Relaxed crystal structures

Au4Cd (I4/m), relaxed in r2SCAN:
{"group": "I4/m", "cell": {"a": 6.564, "c": 4.164}, "sites": [["Cd", "2a", 0, 0, 0], ["Au", "8h", 0.1997, 0.3995, 0]]}

Au3Cd (I4/mmm), relaxed in r2SCAN:
{"group": "I4/mmm", "cell": {"a": 4.166, "c": 8.313}, "sites": [["Cd", "2a", 0, 0, 0], ["Au", "2b", 0, 0, 0.5], ["Au", "4d", 0, 0.5, 0.25]]}

Au5Cd (P-62m), relaxed in r2SCAN:
{"group": "P-62m", "cell": {"a": 5.074, "c": 4.807}, "sites": [["Cd", "1a", 0, 0, 0], ["Au", "2c", "1/3", "2/3", 0], ["Au", "3g", 0.3342, 0, 0.5]]}

AuCd3 (Pm-3m), relaxed in r2SCAN:
{"group": "Pm-3m", "cell": {"a": 4.289}, "sites": [["Au", "1a", 0, 0, 0], ["Cd", "3c", 0, 0.5, 0.5]]}

Au2Cd (Immm), relaxed in r2SCAN:
{"group": "Immm", "cell": {"a": 3.094, "b": 8.965, "c": 3.959}, "sites": [["Cd", "2a", 0, 0, 0], ["Au", "4g", 0, 0.3341, 0]]}

Au5Cd (Cmmm), relaxed in r2SCAN:
{"group": "Cmmm", "cell": {"a": 12.464, "b": 4.153, "c": 4.141}, "sites": [["Cd", "2a", 0, 0, 0], ["Au", "2c", 0.5, 0, 0.5], ["Au", "4g", 0.3347, 0, 0], ["Au", "4h", 0.1675, 0, 0.5]]}

Au5Cd (C2/m), relaxed in r2SCAN:
{"group": "C2/m", "cell": {"a": 5.078, "b": 8.84, "c": 5.062, "beta": 109.3}, "sites": [["Cd", "2a", 0, 0, 0], ["Au", "4g", 0, 0.3335, 0], ["Au", "2d", 0, 0.5, 0.5], ["Au", "4h", 0, 0.1664, 0.5]]}
